Relaxed point defects in Si10AlPC12 (P3)

Each is one defect in a periodic cell, named by the atoms that it adds and removes. Nearby atoms may have rearranged, and its site needn't be the most stable one. Unless it was free, the lattice is the bulk crystal's, which may come from another functional.

Si in place of one Al atom (Al8C108P9Si91, charge +1), relaxed in r2SCAN:
216
Lattice="8.0103 -4.6247 -10.0718 0 9.2495 -10.0718 8.0103 4.6247 10.0718" pbc="T T T"
C 8.009 4.624 -18.25
C 8.889 3.077 -15.726
C 6.228 4.636 -15.732
C 8.903 6.167 -15.739
Si 8.008 1.539 -15.112
Si 8.006 4.622 -15.112
Si 5.339 6.165 -15.114
Si 10.681 6.166 -15.114
C 8.009 -1.542 -13.204
C 8.009 1.535 -13.235
C 5.34 3.084 -13.19
C 10.679 3.082 -13.187
C 8.008 4.622 -13.222
C 5.341 6.169 -13.246
C 10.676 6.166 -13.246
C 2.669 7.709 -13.187
C 8.01 7.708 -13.19
C 13.349 7.708 -13.19
Si 7.122 0.012 -12.602
Si 9.771 1.53 -12.588
Si 7.14 3.068 -12.593
Si 9.786 4.65 -12.59
Si 4.447 4.652 -12.592
Si 7.098 6.15 -12.59
Si 12.437 6.15 -12.592
Si 4.473 7.698 -12.59
Si 9.814 7.697 -12.59
C 7.143 0.054 -10.671
C 9.691 1.46 -10.695
C 7.24 3.008 -10.701
C 4.428 4.761 -10.702
C 9.765 4.759 -10.701
C 7.016 6.072 -10.702
C 12.353 6.08 -10.702
C 4.578 7.661 -10.701
C 9.923 7.665 -10.701
Si 8.01 -1.541 -10.052
Si 10.676 0.012 -10.054
P 8.029 1.538 -10.084
Al 5.336 3.088 -10.073
Al 10.685 3.094 -10.072
Si 2.669 4.624 -10.062
Si 8.009 4.615 -10.061
Si 13.35 4.625 -10.062
P 5.341 6.166 -10.095
P 10.679 6.167 -10.095
Al 2.675 7.698 -10.072
Al 8.01 7.707 -10.078
Al 13.348 7.702 -10.072
Si 0.011 9.246 -10.054
C 5.34 6.166 -8.25
C 10.68 6.168 -8.25
C 8.01 -1.542 -8.185
C 5.339 0.001 -8.178
C 10.681 0 -8.178
C 8.014 1.541 -8.249
C 2.672 4.623 -8.18
C 8.011 4.622 -8.18
C 13.35 4.627 -8.18
C 5.337 9.25 -8.179
C 10.682 9.252 -8.18
C 5.341 3.083 -8.111
C 10.682 3.085 -8.109
C 2.671 7.705 -8.109
C 8.01 7.708 -8.115
C 13.35 7.709 -8.11
Si 8.89 -3.088 -7.557
Si 6.231 -1.531 -7.557
Si 8.908 -0.006 -7.557
Si 6.213 1.555 -7.553
Si 11.558 1.556 -7.551
Si 3.576 3.09 -7.555
Si 8.921 3.097 -7.55
Si 6.231 4.608 -7.555
Si 11.571 4.611 -7.554
Si 3.547 6.172 -7.554
Si 8.885 6.177 -7.557
Si 14.226 6.176 -7.555
Si 0.909 7.71 -7.551
Si 6.247 7.715 -7.557
Si 11.585 7.718 -7.555
Si 3.562 9.225 -7.55
Si 8.898 9.231 -7.557
Si 14.236 9.229 -7.553
C 6.229 -1.545 -5.668
C 11.561 -1.548 -5.66
C 3.559 0.013 -5.655
C 8.897 0.003 -5.668
C 6.239 1.537 -5.66
C 11.58 1.535 -5.654
C 3.55 3.078 -5.657
C 8.892 3.077 -5.656
C 14.229 3.078 -5.661
C 0.89 4.637 -5.661
C 6.231 4.637 -5.658
C 11.572 4.636 -5.655
C 3.568 6.159 -5.655
C 8.909 6.16 -5.659
C 14.249 6.16 -5.656
C 6.219 7.703 -5.659
C 11.559 7.703 -5.658
C 3.559 9.259 -5.656
C 8.9 9.261 -5.659
C 6.239 10.784 -5.658
C 11.578 10.787 -5.656
Si 8.01 -1.541 -5.03
Si 5.339 0.004 -5.04
Si 10.683 -0.002 -5.04
Si 2.667 1.544 -5.04
Si 8.009 1.543 -5.042
Si 13.353 1.542 -5.04
Si 5.34 3.086 -5.036
Si 10.681 3.085 -5.033
Si 2.669 4.623 -5.038
Si 8.01 4.626 -5.036
Si 13.351 4.625 -5.038
Si 5.34 6.167 -5.039
Si 10.679 6.167 -5.039
Si 2.67 7.706 -5.033
Si 8.01 7.708 -5.036
Si 13.347 7.707 -5.036
Si 5.341 9.248 -5.036
Si 10.678 9.249 -5.036
Si 8.009 10.79 -5.039
C 5.338 0.003 -3.15
C 10.683 0 -3.15
C 2.664 1.546 -3.163
C 8.011 1.539 -3.174
C 13.356 1.544 -3.163
C 5.337 6.164 -3.17
C 10.683 6.165 -3.169
C 8.009 10.794 -3.169
C 5.34 3.083 -3.118
C 10.681 3.083 -3.115
C 2.666 4.621 -3.141
C 8.011 4.624 -3.148
C 13.354 4.624 -3.141
C 8.01 7.708 -3.115
C 5.339 9.249 -3.148
C 10.679 9.251 -3.148
Si 1.778 0.022 -2.516
Si 7.116 0.026 -2.518
Si 12.462 0.025 -2.521
Si 4.426 1.532 -2.521
Si 9.769 1.526 -2.519
Si 15.118 1.538 -2.53
Si 1.788 3.074 -2.53
Si 7.144 3.072 -2.52
Si 12.479 3.073 -2.516
Si 4.449 4.647 -2.519
Si 9.788 4.651 -2.517
Si 7.098 6.151 -2.518
Si 12.441 6.155 -2.519
Si 4.473 7.696 -2.517
Si 9.814 7.696 -2.518
Si 7.117 9.276 -2.518
Si 9.768 10.777 -2.517
Si 7.14 12.322 -2.519
C 1.759 0.127 -0.623
C 7.09 0.137 -0.629
C 12.464 0.142 -0.629
C 4.325 1.474 -0.629
C 9.686 1.453 -0.629
C 15.072 1.536 -0.599
C 1.813 3.035 -0.598
C 7.248 3.033 -0.63
C 12.58 3.037 -0.623
C 4.417 4.748 -0.628
C 9.769 4.759 -0.627
C 7.009 6.078 -0.628
C 12.37 6.077 -0.628
C 4.575 7.658 -0.627
C 9.922 7.655 -0.628
C 7.099 9.39 -0.628
C 9.684 10.706 -0.627
C 7.242 12.298 -0.628
Si 5.331 0.005 0.011
Si 10.689 0.004 0.011
P 2.658 1.527 -0.012
P 8.009 1.54 -0.023
P 13.344 1.559 -0.012
Al 5.345 3.085 -0.001
Al 10.668 3.083 -0.001
Si 8.008 4.625 0.01
Si 13.341 4.616 0.018
P 5.335 6.164 -0.023
P 10.684 6.163 -0.023
Al 8.01 7.708 -0.005
P 8.011 10.796 -0.023
C 2.666 1.539 1.824
C 8.008 1.541 1.822
C 13.349 1.546 1.823
C 5.337 6.166 1.822
C 10.682 6.165 1.822
C 8.01 10.794 1.822
C 8.007 4.624 1.892
C 5.339 3.082 1.961
C 10.677 3.084 1.962
C 8.01 7.708 1.96
Si 6.214 1.549 2.517
Si 11.547 1.552 2.522
Si 3.58 3.091 2.518
Si 8.911 3.091 2.518
Si 6.228 4.608 2.516
Si 11.563 4.608 2.52
Si 8.884 6.174 2.512
Si 6.245 7.718 2.511
Si 8.901 9.232 2.511
C 8.889 3.079 4.416
C 6.23 4.636 4.415
C 8.909 6.159 4.411
Si 5.342 3.081 5.036
Si 10.678 3.084 5.039
Si 8.009 4.625 5.033
Si 8.01 7.708 5.02
C 8.008 4.629 6.931

Si in place of one P atom (Al9C108P8Si91, charge -1), relaxed in r2SCAN:
216
Lattice="8.0103 -4.6247 -10.0718 0 9.2495 -10.0718 8.0103 4.6247 10.0718" pbc="T T T"
C 8.011 4.623 -18.25
C 8.892 3.079 -15.726
C 6.231 4.634 -15.728
C 8.902 6.159 -15.715
Si 8.012 1.543 -15.109
Si 8.011 4.626 -15.104
Si 5.341 6.166 -15.111
Si 10.68 6.166 -15.109
C 8.006 -1.541 -13.197
C 8.009 1.542 -13.239
C 5.339 3.082 -13.188
C 10.681 3.085 -13.185
C 8.009 4.622 -13.214
C 5.341 6.164 -13.242
C 10.68 6.166 -13.236
C 2.672 7.704 -13.197
C 8.011 7.706 -13.185
C 13.348 7.708 -13.184
Si 7.118 0.022 -12.586
Si 9.772 1.53 -12.584
Si 7.142 3.072 -12.585
Si 9.788 4.65 -12.584
Si 4.448 4.65 -12.586
Si 7.099 6.151 -12.586
Si 12.439 6.152 -12.584
Si 4.472 7.7 -12.589
Si 9.812 7.697 -12.584
C 7.093 0.14 -10.698
C 9.684 1.482 -10.695
C 7.24 3.038 -10.696
C 4.426 4.759 -10.697
C 9.767 4.763 -10.694
C 7.015 6.081 -10.696
C 12.353 6.077 -10.694
C 4.578 7.661 -10.7
C 9.921 7.658 -10.694
Al 8.025 -1.54 -10.079
Si 5.343 0.002 -10.06
Si 10.663 0 -10.072
P 8.01 1.545 -10.097
Al 5.338 3.086 -10.073
Al 10.678 3.089 -10.072
Si 2.665 4.626 -10.061
Si 8.007 4.626 -10.061
Si 13.35 4.622 -10.061
P 5.337 6.172 -10.097
P 10.681 6.166 -10.092
Al 2.661 7.72 -10.079
Al 8.016 7.705 -10.072
Al 13.346 7.704 -10.071
Si 0.008 9.235 -10.072
Si 10.682 9.251 -10.061
C 5.339 6.169 -8.25
C 5.341 0 -8.178
C 10.678 0 -8.178
C 8.009 1.543 -8.249
C 2.669 4.625 -8.178
C 8.009 4.626 -8.178
C 13.35 4.623 -8.177
C 10.68 6.167 -8.245
C 10.682 9.249 -8.177
C 5.341 9.251 -8.178
C 8.012 -1.544 -8.107
C 5.338 3.085 -8.11
C 10.679 3.084 -8.107
C 2.672 7.711 -8.107
C 8.012 7.708 -8.107
C 13.35 7.707 -8.107
Si 6.253 -1.534 -7.556
Si 8.901 -0.021 -7.557
Si 11.551 1.545 -7.557
Si 6.215 1.553 -7.555
Si 3.574 3.093 -7.551
Si 8.914 3.091 -7.555
Si 6.227 4.611 -7.556
Si 11.569 4.605 -7.553
Si 3.542 6.182 -7.556
Si 8.884 6.176 -7.553
Si 14.226 6.174 -7.555
Si 0.909 7.719 -7.556
Si 6.243 7.723 -7.557
Si 11.588 7.717 -7.553
Si 8.9 9.233 -7.555
Si 14.247 9.231 -7.557
Si 8.901 -3.076 -7.546
Si 3.553 9.246 -7.546
C 6.22 -1.549 -5.659
C 3.561 0.012 -5.656
C 8.9 0.01 -5.654
C 6.239 1.536 -5.658
C 11.577 1.536 -5.656
C 3.549 3.078 -5.656
C 8.889 3.077 -5.656
C 14.229 3.077 -5.66
C 0.89 4.636 -5.659
C 6.231 4.638 -5.66
C 11.57 4.637 -5.655
C 3.57 6.161 -5.659
C 8.91 6.16 -5.655
C 14.25 6.16 -5.656
C 6.221 7.704 -5.656
C 11.56 7.702 -5.655
C 8.901 9.262 -5.656
C 6.238 10.786 -5.654
C 11.581 10.784 -5.66
C 11.563 -1.54 -5.643
C 3.565 9.255 -5.643
Si 8.009 -1.545 -5.031
Si 5.342 -0.003 -5.036
Si 10.68 -0.001 -5.032
Si 2.67 1.542 -5.026
Si 8.009 1.539 -5.037
Si 13.349 1.54 -5.039
Si 5.339 3.084 -5.034
Si 10.68 3.082 -5.035
Si 2.671 4.627 -5.036
Si 8.008 4.624 -5.036
Si 13.351 4.623 -5.036
Si 5.339 6.168 -5.039
Si 10.68 6.166 -5.037
Si 2.673 7.709 -5.031
Si 8.009 7.709 -5.035
Si 13.352 7.708 -5.035
Si 5.338 9.249 -5.032
Si 10.68 9.251 -5.036
Si 8.008 10.793 -5.037
C 5.346 -0.004 -3.156
C 2.67 1.541 -3.164
C 8.01 1.541 -3.167
C 13.348 1.542 -3.17
C 2.67 4.632 -3.156
C 5.341 6.168 -3.17
C 10.68 6.166 -3.168
C 8.01 10.791 -3.167
C 10.678 0.002 -3.142
C 5.342 3.087 -3.125
C 10.679 3.084 -3.116
C 8.011 4.626 -3.147
C 13.348 4.625 -3.147
C 8.011 7.708 -3.116
C 10.681 9.247 -3.148
C 5.342 9.25 -3.142
Si 1.77 0.019 -2.503
Si 7.119 0.021 -2.512
Si 12.457 0.025 -2.513
Si 4.438 1.524 -2.504
Si 9.768 1.528 -2.513
Si 15.112 1.526 -2.517
Si 1.801 3.081 -2.503
Si 7.139 3.073 -2.515
Si 12.483 3.072 -2.514
Si 4.445 4.648 -2.517
Si 9.787 4.65 -2.514
Si 7.098 6.152 -2.514
Si 12.439 6.152 -2.514
Si 4.473 7.697 -2.513
Si 9.813 7.697 -2.514
Si 7.119 9.275 -2.513
Si 9.772 10.779 -2.515
Si 7.139 12.322 -2.512
C 1.725 0.08 -0.651
C 4.409 1.454 -0.651
C 1.876 3.09 -0.651
C 7.121 0.121 -0.623
C 12.44 0.133 -0.624
C 9.692 1.459 -0.624
C 15.026 1.453 -0.628
C 7.254 3.036 -0.626
C 12.588 3.036 -0.625
C 4.425 4.76 -0.628
C 9.771 4.76 -0.624
C 7.016 6.078 -0.625
C 12.354 6.082 -0.625
C 4.575 7.658 -0.624
C 9.916 7.657 -0.625
C 7.098 9.376 -0.624
C 9.683 10.698 -0.627
C 7.224 12.27 -0.623
Si 5.348 0.014 0
Si 2.67 1.541 -0.017
P 8.014 1.539 -0.025
P 13.357 1.541 -0.025
Al 5.334 3.069 -0.008
Al 10.683 3.085 -0.002
Si 8.01 4.62 0.011
P 5.337 6.161 -0.025
P 10.681 6.166 -0.022
Al 8.01 7.704 -0.002
P 8.007 10.789 -0.025
C 8.011 1.542 1.823
C 13.353 1.541 1.822
C 5.338 6.164 1.822
C 10.68 6.167 1.823
C 8.01 10.79 1.823
C 2.67 1.542 1.895
C 8.01 4.623 1.894
C 5.337 3.083 1.964
C 10.683 3.084 1.962
C 8.01 7.705 1.962
Si 6.211 1.552 2.516
Si 11.56 1.551 2.516
Si 3.566 3.079 2.526
Si 8.917 3.09 2.517
Si 6.225 4.602 2.516
Si 11.571 4.608 2.52
Si 8.885 6.173 2.521
Si 6.244 7.712 2.516
Si 8.898 9.231 2.517
C 8.89 3.077 4.413
C 6.229 4.637 4.413
C 8.909 6.159 4.416
Si 5.337 3.086 5.041
Si 10.681 3.083 5.038
Si 8.007 4.624 5.036
Si 8.009 7.707 5.038
C 8.003 4.621 6.916
